Relaxed point defects in YInN2 (Pna21)

Each is one defect in a periodic cell, named by the atoms that it adds and removes. Nearby atoms may have rearranged, and its site needn't be the most stable one. Unless it was free, the lattice is the bulk crystal's, which may come from another functional.

One interstitial N atom (In16N33Y16, charge -2, atomic moments summing to 0.7 μB), loosely relaxed in r2SCAN:
65
Lattice="0 0 11.1086 -6.4491 -7.4549 5.5543 6.4491 -7.4549 5.5543" pbc="T T T"
N 0.398 -2.875 2.16
Y 2.534 -2.928 2.831
Y -0.523 -0.938 2.752
N -3.668 -6.536 4.946
N -0.475 -4.608 4.886
N 2.709 -6.554 5.006
N -0.535 -0.954 5.051
Y 3.842 -4.702 5.57
In 0.482 -2.82 5.571
Y 0.438 -6.544 5.677
Y -2.544 -4.744 5.787
N -1.487 -6.511 7.044
N 0.409 -2.896 7.742
N 0.429 -10.267 7.785
N -2.974 -8.557 7.77
N 3.762 -8.359 7.789
N 3.886 -4.671 7.847
N 0.786 -6.542 8.051
N -2.79 -4.401 8.208
Y 2.647 -10.267 8.29
Y -0.724 -8.32 8.293
In -3.601 -6.509 8.299
Y -0.596 -0.954 8.316
In 2.875 -6.506 8.41
In -0.559 -4.753 8.358
N -0.441 -12.075 10.518
N -3.659 -6.608 10.483
N -0.425 -4.62 10.536
N 2.683 -10.261 10.605
N -0.608 -8.393 10.614
N 2.901 -6.554 10.585
N -0.569 -0.935 10.606
N -3.813 -10.299 10.69
Y -2.645 -4.619 10.887
Y 0.663 -6.526 10.96
Y 0.633 -13.966 11.077
In 0.53 -10.223 11.072
In -2.739 -8.43 11.114
In 3.775 -8.436 11.137
Y 3.88 -4.622 11.097
In 0.533 -2.784 11.103
N 0.387 -10.252 13.242
N -2.681 -4.688 13.225
N -2.851 -8.344 13.286
N 3.708 -8.274 13.314
N 0.58 -6.497 13.27
N 0.646 -13.946 13.359
N 3.815 -4.704 13.38
Y -3.843 -10.279 13.824
Y -0.655 -8.352 13.77
In -0.581 -4.711 13.825
In -0.427 -12.117 13.895
In -3.728 -6.469 13.884
In 2.669 -6.489 13.92
Y 2.505 -10.045 13.974
N -0.594 -8.469 16.029
N -0.388 -12.07 16.081
N -3.8 -10.235 16.097
N 2.611 -10.134 16.258
Y 0.642 -13.983 16.642
In 0.491 -10.204 16.722
In -2.693 -8.375 16.707
In 3.74 -8.345 16.723
N 0.575 -13.968 18.933
In -0.508 -12.128 19.454

One interstitial Y atom (In16N32Y17, charge +3), loosely relaxed in r2SCAN:
65
Lattice="0 0 11.1086 -6.4491 -7.4549 5.5543 6.4491 -7.4549 5.5543" pbc="T T T"
N 0.49 -2.844 2.238
Y -0.636 -0.944 2.792
N -3.522 -6.568 5.038
N -0.526 -4.722 5.036
Y -2.797 -4.343 5.033
Y 0.888 -6.566 5.112
N -0.599 -0.973 5.079
Y 3.952 -4.639 5.501
In 0.463 -2.833 5.568
Y -1.624 -6.487 6.526
N -2.629 -4.765 7.642
N 0.338 -10.244 7.681
N -2.614 -8.228 7.674
N 3.681 -8.234 7.686
N 0.416 -6.539 7.665
N 0.402 -2.851 7.735
N 3.804 -4.709 7.776
Y 2.529 -10.092 8.029
Y -3.779 -10.193 8.316
In 2.626 -6.481 8.297
Y -0.597 -0.934 8.284
In -3.84 -6.509 8.476
In -0.495 -4.603 8.472
Y -0.519 -8.486 8.631
N 2.498 -9.984 10.318
N -0.309 -12.07 10.527
N 2.71 -6.542 10.492
N -3.814 -10.246 10.619
N -3.67 -6.563 10.608
N -0.493 -4.65 10.613
N -0.492 -0.967 10.58
N -0.589 -8.369 10.926
Y 0.672 -14.002 11.125
In 3.7 -8.362 11.076
Y 3.84 -4.694 11.069
In 0.561 -10.24 11.215
In -2.778 -8.42 11.226
In 0.471 -2.799 11.17
Y 0.641 -6.478 11.286
Y -2.626 -4.701 11.272
N 3.657 -8.416 13.259
N 0.565 -14.007 13.414
N 0.527 -10.365 13.378
N -2.837 -8.378 13.415
N 3.849 -4.608 13.369
N 0.666 -6.519 13.616
N -2.671 -4.607 13.603
Y -3.881 -10.337 13.774
Y -0.607 -8.448 13.752
In 2.897 -6.496 13.814
In -0.53 -12.174 13.908
In -3.762 -6.526 13.939
In -0.465 -4.66 13.95
Y 2.674 -10.308 13.964
N 3.033 -6.554 15.969
N -0.443 -12.065 16.071
N -3.907 -10.388 16.083
N -0.653 -8.308 16.078
N 2.661 -10.258 16.306
In -2.819 -8.665 16.385
In 0.423 -10.185 16.626
Y 0.575 -13.978 16.663
In 3.853 -8.394 16.65
N 0.593 -13.95 18.946
In -0.46 -12.114 19.452

One interstitial In atom (In17N32Y16, charge +3), loosely relaxed in r2SCAN:
65
Lattice="0 0 11.1086 -6.4491 -7.4549 5.5543 6.4491 -7.4549 5.5543" pbc="T T T"
N 0.522 -2.843 2.161
Y -0.482 -0.954 2.838
Y -2.528 -4.748 4.774
N -0.328 -4.694 4.84
N -0.54 -0.996 5.121
Y 3.77 -4.781 5.483
In 0.538 -2.861 5.53
Y 0.565 -6.538 5.633
N -2.703 -8.312 7.653
N 0.436 -2.885 7.702
N 3.87 -4.669 7.772
N 3.786 -8.276 7.927
N 0.604 -6.539 7.938
N 0.332 -10.294 7.954
Y 2.609 -10.201 8.025
Y -3.757 -10.239 8.222
N -2.633 -4.68 8.246
Y -0.685 -1.031 8.248
In -3.735 -6.545 8.322
In 2.769 -6.451 8.384
In -0.474 -4.672 8.375
Y -0.651 -8.361 8.479
N -3.791 -10.337 10.516
N -3.681 -6.6 10.531
N -0.512 -0.961 10.544
N -0.498 -12.144 10.579
N 2.655 -10.299 10.594
N 2.82 -6.562 10.558
N -0.422 -4.584 10.582
N -0.638 -8.41 10.788
Y -2.663 -4.598 10.812
In 0.437 -10.279 10.981
In 3.777 -8.397 10.989
Y 0.632 -6.501 10.999
Y 3.877 -4.663 11.029
Y 0.687 -14.013 11.063
In -2.848 -8.476 11.059
In 0.58 -2.764 11.106
In 2.812 -10.645 12.799
N -2.907 -8.414 13.221
N 0.688 -10.271 13.262
N 3.511 -8.541 13.274
N 0.639 -6.615 13.281
N 3.859 -4.688 13.331
N 0.613 -13.966 13.354
Y -0.739 -8.405 13.478
N -2.619 -4.694 13.498
In 2.765 -6.431 13.674
In -0.365 -4.723 13.716
In -0.405 -12.103 13.849
In -3.809 -6.581 13.764
Y -3.857 -10.306 13.861
Y 1.874 -8.921 14.925
N -0.359 -8.501 15.894
N 2.686 -6.838 15.924
N -0.41 -12.095 16.035
N -3.61 -6.65 15.974
N -3.732 -10.237 16.152
In -2.595 -8.419 16.573
Y 0.609 -13.994 16.653
N 2.574 -10.112 16.671
In 0.291 -10.338 16.932
In 3.986 -8.314 16.912
N 0.51 -14.021 18.932
In -0.515 -12.224 19.523

One interstitial In atom (In17N32Y16, charge +1), loosely relaxed in r2SCAN:
65
Lattice="0 0 11.1086 -6.4491 -7.4549 5.5543 6.4491 -7.4549 5.5543" pbc="T T T"
N 0.565 -2.872 2.216
Y -0.51 -0.931 2.558
Y -2.641 -4.62 4.709
N -0.373 -4.67 4.788
N -0.547 -0.983 4.847
N 2.767 -6.611 4.996
In 0.523 -2.807 5.378
Y 0.572 -6.546 5.476
Y 3.798 -4.687 5.525
In -1.925 -2.979 6.954
N 0.179 -10.257 7.749
N -2.837 -8.234 7.73
N 0.559 -6.506 7.799
N 3.742 -4.65 7.807
N 0.266 -2.816 7.763
Y 2.443 -10.215 7.899
N 3.688 -8.306 7.855
Y -3.742 -10.249 8.289
In 2.681 -6.464 8.3
Y -0.687 -8.327 8.371
In -3.72 -6.409 8.442
In -0.407 -4.779 8.588
N -2.637 -4.486 8.573
Y -0.537 -0.824 8.587
N 2.431 -10.246 10.178
N -0.495 -12.081 10.534
In 3.726 -8.538 10.49
N 2.818 -6.63 10.49
N -3.808 -10.267 10.57
N -0.637 -8.404 10.65
N -3.71 -6.602 10.638
N -0.289 -4.681 10.752
N -0.499 -0.886 10.886
Y -2.565 -4.721 11.049
In 0.497 -10.242 11.078
In -2.764 -8.45 11.118
Y 3.794 -4.708 11.081
Y 0.685 -13.848 11.196
Y 0.695 -6.659 11.158
In 0.616 -2.776 11.176
N 0.379 -10.298 13.261
N -2.887 -8.412 13.278
N 0.661 -6.664 13.405
N 3.754 -4.77 13.371
N -2.62 -4.693 13.448
N 0.625 -13.876 13.456
N 3.757 -8.581 13.659
In -3.828 -6.57 13.747
In -0.344 -4.755 13.715
Y -3.922 -10.27 13.847
Y -0.707 -8.422 13.797
In -0.581 -12.109 13.877
In 2.783 -6.635 13.91
Y 2.338 -10.207 14.323
N -0.51 -12.073 16.042
N -3.697 -6.563 15.964
N -3.756 -10.226 16.131
N -0.649 -8.388 16.075
Y 0.528 -14.005 16.565
N 2.527 -10.251 16.569
In 0.247 -10.219 16.736
In 3.759 -8.375 16.741
In -2.755 -8.345 16.654
N 0.505 -13.931 18.872
In -0.579 -12.15 19.478

One interstitial In atom (In17N32Y16, charge +2, atomic moments summing to 0.8 μB), loosely relaxed in r2SCAN:
65
Lattice="0 0 11.1086 -6.4491 -7.4549 5.5543 6.4491 -7.4549 5.5543" pbc="T T T"
N 0.554 -2.894 2.198
Y -0.5 -0.947 2.567
Y -2.619 -4.749 4.757
N -0.382 -4.666 4.859
N -0.545 -0.982 4.858
N 2.804 -6.635 4.99
In 0.543 -2.795 5.416
Y 0.602 -6.564 5.47
Y 3.825 -4.685 5.491
In -2.027 -2.856 6.899
N -2.832 -8.254 7.728
N 0.228 -2.795 7.721
N 0.241 -10.265 7.81
N 0.55 -6.498 7.774
N 3.748 -4.637 7.771
N 3.675 -8.306 7.919
Y 2.481 -10.243 7.995
Y -3.751 -10.255 8.288
In 2.657 -6.416 8.269
Y -0.677 -8.326 8.362
In -3.72 -6.416 8.395
N -2.676 -4.454 8.351
In -0.452 -4.761 8.5
Y -0.565 -0.828 8.577
N 2.598 -10.263 10.379
In 3.746 -8.416 10.39
N -0.448 -12.069 10.536
N 2.779 -6.563 10.468
N -3.804 -10.262 10.568
N -0.606 -8.403 10.64
N -3.674 -6.575 10.582
N -0.339 -4.664 10.653
N -0.528 -0.907 10.876
In 0.529 -10.23 11.108
In -2.743 -8.436 11.093
Y 0.663 -6.609 11.149
Y -2.555 -4.721 11.106
Y 3.809 -4.694 11.095
Y 0.661 -13.877 11.205
In 0.594 -2.799 11.152
N 0.374 -10.287 13.279
N -2.887 -8.424 13.253
N 0.642 -6.635 13.421
N 3.772 -4.773 13.396
N 0.605 -13.885 13.468
N -2.627 -4.72 13.475
N 3.712 -8.602 13.611
Y -3.941 -10.274 13.826
Y -0.717 -8.418 13.812
In -3.854 -6.61 13.754
In -0.346 -4.744 13.784
In -0.591 -12.101 13.881
In 2.77 -6.634 13.901
Y 2.303 -10.21 14.383
N -3.734 -6.64 15.962
N -0.488 -12.054 16.051
N -3.777 -10.251 16.115
N -0.639 -8.4 16.101
Y 0.558 -13.993 16.538
N 2.552 -10.266 16.624
In -2.757 -8.394 16.658
In 0.269 -10.22 16.79
In 3.755 -8.397 16.785
N 0.503 -13.946 18.846
In -0.557 -12.162 19.484

N in place of one Y atom (In16N33Y15, charge +2), loosely relaxed in r2SCAN:
64
Lattice="0 0 11.1086 -6.4491 -7.4549 5.5543 6.4491 -7.4549 5.5543" pbc="T T T"
N 0.493 -2.895 2.186
Y -0.523 -0.859 2.217
N -0.527 -0.947 4.694
N 2.775 -6.593 4.973
N -0.462 -4.616 4.992
N -4.435 -6.175 5.179
Y 3.977 -4.805 5.48
Y -2.648 -4.641 5.469
In 0.437 -2.716 5.547
Y 0.621 -6.485 5.604
N -2.864 -8.392 7.716
N 3.677 -8.348 7.736
N -2.639 -4.674 7.733
N 3.818 -4.736 7.715
N 0.455 -10.344 7.775
N 0.372 -2.781 7.75
N 0.581 -6.53 7.892
In -3.674 -6.48 8.213
Y -0.63 -8.426 8.262
In -0.524 -4.662 8.337
Y 2.645 -10.211 8.354
In 2.745 -6.529 8.373
Y -3.863 -10.281 8.493
Y -0.569 -0.897 8.613
N -3.717 -6.596 10.391
N -0.512 -4.712 10.519
N -0.622 -8.49 10.563
N 2.807 -6.552 10.556
N 2.715 -10.175 10.658
N -0.031 -12.4 10.765
N -3.757 -10.315 10.795
N -0.671 -1.131 10.848
Y 0.603 -6.574 11.046
In 3.904 -8.349 11.095
Y -2.655 -4.718 11.137
In 0.512 -2.913 11.106
In 0.627 -10.127 11.177
In -2.742 -8.391 11.15
Y 3.843 -4.695 11.165
N 0.916 -13.215 11.357
N 0.714 -13.565 12.668
N 0.449 -10.197 13.314
N 3.779 -8.32 13.304
N -2.842 -8.26 13.388
N 0.587 -6.523 13.364
N -2.691 -4.722 13.506
N 3.896 -4.651 13.56
Y -3.86 -10.291 13.684
In -0.567 -12.002 13.821
Y 2.668 -10.22 13.833
Y -0.643 -8.324 13.942
In -3.907 -6.467 13.915
In 2.725 -6.539 13.898
In -0.497 -4.688 13.918
N -0.466 -12.123 15.973
N -3.823 -10.338 16.03
N 2.592 -10.314 16.136
N -0.635 -8.382 16.268
Y 0.562 -14.053 16.579
In 0.502 -10.304 16.675
In -2.742 -8.668 16.72
In 3.645 -8.479 16.669
N 0.531 -14 18.816
In -0.397 -12.213 19.469

N in place of one Y atom (In16N33Y15, charge -2), loosely relaxed in r2SCAN:
64
Lattice="0 0 11.1086 -6.4491 -7.4549 5.5543 6.4491 -7.4549 5.5543" pbc="T T T"
N 0.544 -2.883 2.18
Y -0.572 -0.913 2.265
N -0.552 -0.904 4.726
N 2.772 -6.565 4.957
N -0.411 -4.514 4.955
Y 0.571 -6.473 5.439
In 0.486 -2.653 5.523
Y 3.965 -4.773 5.558
Y -2.583 -4.63 5.551
N 0.504 -10.265 7.677
N -2.786 -8.371 7.724
N 3.607 -8.329 7.73
N 0.567 -6.454 7.721
N 0.363 -2.682 7.736
N 3.699 -4.662 7.82
N -2.627 -4.634 7.852
Y -0.581 -8.365 8.201
In -3.653 -6.5 8.301
In 2.67 -6.497 8.347
In -0.471 -4.613 8.299
Y -3.793 -10.258 8.423
Y 2.627 -10.22 8.38
Y -0.583 -0.807 8.646
N -0.593 -8.35 10.487
N -3.707 -6.538 10.473
N 2.789 -6.542 10.53
N -0.415 -4.74 10.468
N -3.752 -10.276 10.71
N 2.638 -10.179 10.68
N -0.818 -1.356 10.784
In 0.391 -10.314 10.983
Y -2.623 -4.598 10.962
In -2.695 -8.36 11.079
In 3.856 -8.355 11.068
Y 0.62 -6.577 11.128
Y 3.824 -4.628 11.098
In 0.558 -2.926 11.098
N -0.448 -13.183 11.46
N 0.44 -13.915 11.939
N 0.367 -10.207 13.185
N -2.804 -8.29 13.232
N 0.671 -13.766 13.332
N 3.777 -8.272 13.279
N -2.641 -4.588 13.26
N 0.576 -6.505 13.443
N 3.877 -4.642 13.431
Y -3.874 -10.2 13.725
Y 2.596 -10.177 13.67
In -0.603 -12.017 13.85
Y -0.676 -8.352 13.91
In 2.751 -6.478 13.883
In -3.75 -6.441 13.916
In -0.543 -4.636 13.891
N 2.536 -10.261 15.949
N -3.232 -6.518 15.947
N -0.491 -12.096 16.013
N -3.801 -10.238 16.042
N -0.565 -8.435 16.185
Y 0.569 -13.983 16.625
In 0.495 -10.274 16.629
In 3.56 -8.493 16.648
In -2.767 -8.408 16.641
N 0.581 -13.877 18.899
In -0.395 -12.062 19.646

N in place of one Y atom (In16N33Y15, charge -4), loosely relaxed in r2SCAN:
64
Lattice="0 0 11.1086 -6.4491 -7.4549 5.5543 6.4491 -7.4549 5.5543" pbc="T T T"
N 0.481 -2.865 2.196
Y -0.611 -0.849 2.381
N -0.672 -0.984 4.823
N 2.78 -6.547 4.978
N -0.555 -4.485 5.02
Y 0.547 -6.416 5.457
Y -2.793 -4.835 5.501
Y 4.143 -4.8 5.503
In 0.404 -2.688 5.578
N 3.543 -8.367 7.733
N 0.562 -6.4 7.718
N 0.487 -10.377 7.819
N -2.835 -8.393 7.757
N -2.687 -4.723 7.787
N 3.844 -4.748 7.786
N 0.34 -2.717 7.779
Y -0.576 -8.373 8.108
In 2.664 -6.509 8.321
In -0.559 -4.626 8.316
Y -3.861 -10.298 8.446
In -3.786 -6.525 8.351
Y 2.587 -10.245 8.488
Y -0.58 -0.779 8.582
N -0.603 -8.216 10.402
N -3.647 -6.584 10.533
N 2.71 -6.594 10.507
N -0.451 -4.656 10.504
N -3.778 -10.379 10.732
N 2.526 -10.23 10.795
N -0.701 -1.077 10.821
N 1.258 -13.045 10.925
N 0.097 -12.745 10.949
In -2.674 -8.432 11.034
Y -2.65 -4.657 11.046
Y 3.743 -4.645 11.018
In 3.753 -8.404 11.119
In 0.521 -2.818 11.104
In 0.227 -10.15 11.16
Y 0.563 -6.52 11.187
N -2.816 -8.419 13.15
N 3.729 -8.279 13.317
N 3.656 -4.661 13.264
N -2.704 -4.601 13.323
N 0.344 -10.101 13.429
N 0.48 -6.508 13.532
Y -3.861 -10.299 13.61
Y 2.572 -10.212 13.67
In -3.772 -6.55 13.844
N 0.54 -13.931 13.892
In -0.479 -12.047 13.932
In 2.679 -6.49 13.911
In -0.613 -4.608 13.962
Y -0.831 -8.265 14.182
N -2.53 -6.788 15.563
N 2.628 -10.286 15.973
N -3.844 -10.223 15.953
N -0.539 -12.043 16.144
Y 0.538 -14.024 16.407
N -0.443 -8.484 16.494
In 0.594 -10.335 16.731
In -2.73 -8.51 16.71
In 3.61 -8.476 16.653
N 0.621 -13.967 18.767
In -0.55 -12.211 19.515

N in place of one Y atom (In16N33Y15, charge +1, atomic moments summing to 0.6 μB), loosely relaxed in r2SCAN:
64
Lattice="0 0 11.1086 -6.4491 -7.4549 5.5543 6.4491 -7.4549 5.5543" pbc="T T T"
N 0.493 -2.897 2.182
Y -0.53 -0.858 2.223
N -0.523 -0.935 4.712
N 2.768 -6.621 4.97
N -0.432 -4.62 4.981
N -4.519 -5.916 5.33
Y 3.906 -4.786 5.479
Y -2.629 -4.652 5.478
In 0.458 -2.718 5.524
Y 0.618 -6.508 5.589
N -2.866 -8.356 7.657
N 3.669 -8.356 7.737
N -2.631 -4.667 7.74
N 3.778 -4.72 7.728
N 0.38 -2.784 7.737
N 0.474 -10.385 7.793
N 0.575 -6.539 7.876
Y -0.633 -8.448 8.197
In -3.713 -6.466 8.187
In -0.518 -4.667 8.33
Y -3.838 -10.266 8.41
Y 2.655 -10.239 8.365
In 2.736 -6.532 8.369
Y -0.561 -0.906 8.613
N -3.725 -6.603 10.366
N -0.608 -8.493 10.499
N -0.501 -4.722 10.513
N 2.811 -6.548 10.55
N -3.776 -10.311 10.7
N 2.718 -10.177 10.667
N -0.179 -12.342 10.841
N -0.669 -1.151 10.839
Y 0.605 -6.593 11.03
In -2.73 -8.412 11.088
In 3.901 -8.349 11.093
Y -2.648 -4.741 11.131
In 0.528 -2.922 11.105
In 0.609 -10.131 11.164
Y 3.856 -4.683 11.167
N 0.806 -13.116 11.448
N 0.59 -13.549 12.752
N 0.454 -10.196 13.31
N -2.791 -8.333 13.269
N 3.788 -8.325 13.303
N 0.595 -6.533 13.349
N -2.677 -4.743 13.496
N 3.914 -4.673 13.554
Y -3.86 -10.286 13.73
In -0.602 -11.984 13.845
Y 2.67 -10.227 13.831
In 2.73 -6.544 13.894
In -0.491 -4.697 13.913
Y -0.633 -8.341 13.956
In -3.801 -6.556 14.012
N -0.453 -12.148 15.99
N -3.798 -10.325 16.066
N 2.618 -10.339 16.134
N -0.553 -8.444 16.274
Y 0.585 -14.062 16.626
In -2.777 -8.486 16.606
In 0.526 -10.331 16.683
In 3.65 -8.497 16.669
N 0.614 -14.017 18.888
In -0.374 -12.245 19.525

N in place of one Y atom (In16N33Y15, charge -1, atomic moments summing to 0.7 μB), loosely relaxed in r2SCAN:
64
Lattice="0 0 11.1086 -6.4491 -7.4549 5.5543 6.4491 -7.4549 5.5543" pbc="T T T"
N 0.482 -2.858 2.197
Y -0.565 -0.817 2.211
N -0.554 -0.89 4.706
N 2.713 -6.605 4.978
N -0.414 -4.509 4.994
Y 0.525 -6.495 5.514
Y 3.834 -4.759 5.541
In 0.464 -2.648 5.536
Y -2.586 -4.663 5.557
N 0.477 -10.416 7.836
N -2.851 -8.376 7.761
N 3.616 -8.338 7.754
N 0.554 -6.502 7.792
N 3.726 -4.693 7.79
N 0.364 -2.724 7.757
N -2.649 -4.643 7.851
Y -0.612 -8.437 8.172
In -3.779 -6.473 8.169
In -0.497 -4.648 8.317
Y -3.847 -10.277 8.41
Y 2.657 -10.26 8.383
In 2.672 -6.511 8.378
Y -0.558 -0.853 8.66
N -3.763 -6.602 10.364
N -0.602 -8.443 10.47
N -0.447 -4.723 10.492
N 2.76 -6.558 10.569
N -3.797 -10.295 10.686
N 2.657 -10.189 10.682
N -0.303 -12.311 10.889
N -0.725 -1.163 10.879
In -2.722 -8.401 11.048
Y -2.65 -4.707 10.983
In 3.861 -8.362 11.085
Y 0.576 -6.598 11.118
In 0.521 -2.908 11.128
In 0.528 -10.164 11.178
Y 3.838 -4.683 11.157
N 0.532 -13.319 11.357
N 0.514 -13.564 12.733
N -2.799 -8.354 13.201
N 0.398 -10.128 13.347
N 3.793 -8.292 13.304
N -2.658 -4.655 13.277
N 0.54 -6.515 13.444
N 3.891 -4.681 13.519
In -0.594 -11.984 13.846
Y -3.874 -10.24 13.767
Y 2.621 -10.185 13.789
In 2.706 -6.527 13.908
In -0.56 -4.64 13.926
In -3.707 -6.51 13.956
Y -0.724 -8.317 14.06
N -2.921 -6.622 15.895
N -0.473 -12.161 16.007
N -3.804 -10.314 16.089
N 2.591 -10.307 16.069
N -0.519 -8.535 16.369
Y 0.578 -14.042 16.663
In 0.533 -10.374 16.728
In -2.741 -8.509 16.698
In 3.584 -8.486 16.685
N 0.63 -14 18.931
In -0.4 -12.256 19.628

N in place of one Y atom (In16N33Y15, charge -3, atomic moments summing to 0.6 μB), loosely relaxed in r2SCAN:
64
Lattice="0 0 11.1086 -6.4491 -7.4549 5.5543 6.4491 -7.4549 5.5543" pbc="T T T"
N 0.503 -2.879 2.195
Y -0.59 -0.858 2.4
N -0.657 -0.993 4.836
N 2.801 -6.546 4.964
N -0.535 -4.502 5.014
Y 0.577 -6.424 5.461
Y -2.739 -4.817 5.493
Y 4.078 -4.785 5.514
In 0.424 -2.698 5.573
N 3.573 -8.346 7.732
N 0.572 -6.401 7.725
N 0.51 -10.313 7.775
N -2.847 -8.374 7.752
N -2.692 -4.716 7.79
N 3.826 -4.742 7.77
N 0.353 -2.722 7.773
Y -0.587 -8.351 8.099
In 2.669 -6.507 8.34
In -0.555 -4.623 8.309
Y -3.843 -10.289 8.44
Y 2.616 -10.23 8.448
In -3.792 -6.513 8.37
Y -0.585 -0.806 8.569
N -0.612 -8.257 10.396
N 2.717 -6.593 10.53
N -0.446 -4.663 10.492
N -3.653 -6.582 10.56
N -3.778 -10.379 10.719
N 2.532 -10.252 10.751
N -0.69 -1.081 10.807
In -2.685 -8.437 11.038
Y -2.64 -4.646 11.026
N 1.168 -13.149 11.096
N 0.033 -12.853 11.079
In 0.277 -10.155 11.076
In 3.763 -8.414 11.109
Y 3.756 -4.658 11.074
In 0.519 -2.826 11.106
Y 0.551 -6.535 11.167
N -2.837 -8.417 13.153
N 0.305 -10.133 13.334
N 3.721 -8.302 13.305
N -2.694 -4.598 13.299
N 3.754 -4.671 13.359
N 0.498 -6.503 13.506
Y -3.865 -10.298 13.665
Y 2.554 -10.216 13.669
In -3.772 -6.535 13.789
N 0.534 -13.922 13.938
In -0.509 -12.055 13.944
In 2.686 -6.511 13.898
In -0.604 -4.614 13.949
Y -0.827 -8.262 14.14
N -2.627 -6.754 15.565
N 2.617 -10.271 15.962
N -3.828 -10.248 16.003
N -0.55 -12.022 16.153
Y 0.531 -14.015 16.411
N -0.467 -8.453 16.441
In 0.583 -10.296 16.7
In -2.751 -8.484 16.7
In 3.628 -8.475 16.652
N 0.571 -13.922 18.819
In -0.505 -12.122 19.468

N in place of one In atom (In15N33Y16, charge +2), loosely relaxed in r2SCAN:
64
Lattice="0 0 11.1086 -6.4491 -7.4549 5.5543 6.4491 -7.4549 5.5543" pbc="T T T"
N 0.439 -2.833 2.203
Y -0.63 -0.947 2.727
N -3.614 -6.651 5.018
N 2.809 -6.531 5.03
N -0.448 -4.649 4.992
N -0.557 -0.953 5.049
Y 0.574 -6.612 5.473
Y -2.624 -4.738 5.483
Y 3.851 -4.565 5.482
In 0.521 -2.816 5.589
N 0.417 -10.206 7.69
N -2.691 -8.309 7.748
N -2.652 -4.648 7.739
N 3.789 -4.649 7.743
N 3.599 -8.389 7.819
N 0.547 -6.525 7.824
N 0.448 -2.816 7.764
Y -3.827 -10.187 8.275
In -3.721 -6.493 8.313
In 2.689 -6.477 8.282
In -0.528 -4.669 8.318
Y 2.481 -10.235 8.444
Y -0.618 -0.95 8.374
Y -0.604 -8.354 8.579
N -3.742 -6.475 10.496
N 2.848 -6.457 10.478
N -0.513 -4.518 10.5
N -3.818 -10.205 10.567
N -0.599 -0.912 10.656
N -0.191 -11.781 10.767
N 1.896 -10.72 10.771
N -0.669 -8.115 10.854
Y 0.676 -14.022 11.045
In -2.804 -8.324 11.099
Y 0.636 -6.356 11.076
In 0.513 -2.756 11.137
In 3.869 -8.12 11.197
Y -2.638 -4.622 11.169
Y 3.904 -4.597 11.166
N 0.749 -11.02 11.381
N 0.526 -10.607 12.647
N 0.588 -13.994 13.306
N 3.637 -8.355 13.291
N -2.812 -8.339 13.287
Y -0.576 -8.436 13.371
N 0.609 -6.469 13.362
N -2.703 -4.6 13.53
N 3.898 -4.648 13.53
In -0.575 -12.254 13.839
Y 2.619 -10.29 13.798
Y -3.831 -10.239 13.91
In -3.698 -6.52 13.946
In -0.502 -4.667 13.927
In 2.709 -6.477 13.967
N -0.531 -8.487 15.802
N -0.406 -12.052 15.986
N 2.642 -10.224 16.072
N -3.777 -10.248 16.228
In 0.514 -10.183 16.621
Y 0.612 -13.944 16.695
In -2.555 -8.45 16.651
In 3.701 -8.421 16.723
N 0.564 -13.919 19.071
In -0.413 -12.032 19.48

N in place of one In atom (In15N33Y16, charge +4, atomic moments summing to 1.5 μB), loosely relaxed in r2SCAN:
64
Lattice="0 0 11.1086 -6.4491 -7.4549 5.5543 6.4491 -7.4549 5.5543" pbc="T T T"
N 0.413 -2.856 2.189
Y -0.617 -0.94 2.674
N -3.642 -6.605 5.001
N 2.759 -6.541 5.01
N -0.459 -4.67 4.993
N -0.522 -0.929 5.014
Y -2.633 -4.703 5.448
Y 3.831 -4.604 5.453
Y 0.58 -6.565 5.639
In 0.456 -2.82 5.611
N 3.79 -4.657 7.724
N -2.642 -4.637 7.713
N 3.608 -8.363 7.787
N -2.734 -8.347 7.774
N 0.441 -2.832 7.789
N 0.526 -6.603 8.011
Y -3.875 -10.232 8.272
In -3.673 -6.482 8.311
In 2.72 -6.471 8.308
Y 2.488 -10.183 8.366
Y -0.628 -8.513 8.417
In -0.54 -4.678 8.373
Y -0.59 -0.925 8.391
N -3.571 -6.547 10.518
N 2.833 -6.442 10.51
N -3.87 -10.272 10.583
N -0.439 -4.642 10.557
N -0.218 -11.594 10.707
N -0.568 -0.872 10.685
N 1.754 -10.446 10.773
N -0.166 -9.095 10.805
Y 0.683 -6.543 11.007
Y 0.666 -13.911 11.103
In 0.512 -2.78 11.127
N 0.407 -10.388 11.247
In -2.922 -8.463 11.159
In 3.942 -8.064 11.211
Y -2.583 -4.607 11.198
Y 3.912 -4.573 11.15
N 0.405 -10.385 12.705
N 0.631 -13.966 13.35
N 3.658 -8.365 13.285
N -2.747 -8.32 13.279
N 0.576 -6.517 13.274
N 3.864 -4.667 13.509
N -2.703 -4.576 13.561
In -0.548 -12.195 13.775
Y 2.608 -10.282 13.788
Y -0.569 -8.391 13.75
Y -3.831 -10.259 13.902
In -3.723 -6.49 13.923
In 2.674 -6.497 13.948
In -0.493 -4.696 13.912
N -0.392 -12.037 15.929
N -0.552 -8.414 16.013
N 2.676 -10.229 16.053
N -3.782 -10.236 16.203
Y 0.662 -13.92 16.609
In 0.55 -10.204 16.578
In -2.65 -8.427 16.684
In 3.714 -8.399 16.691
N 0.43 -10.257 18.711
N 0.57 -13.897 18.981
In -0.448 -12.04 19.444
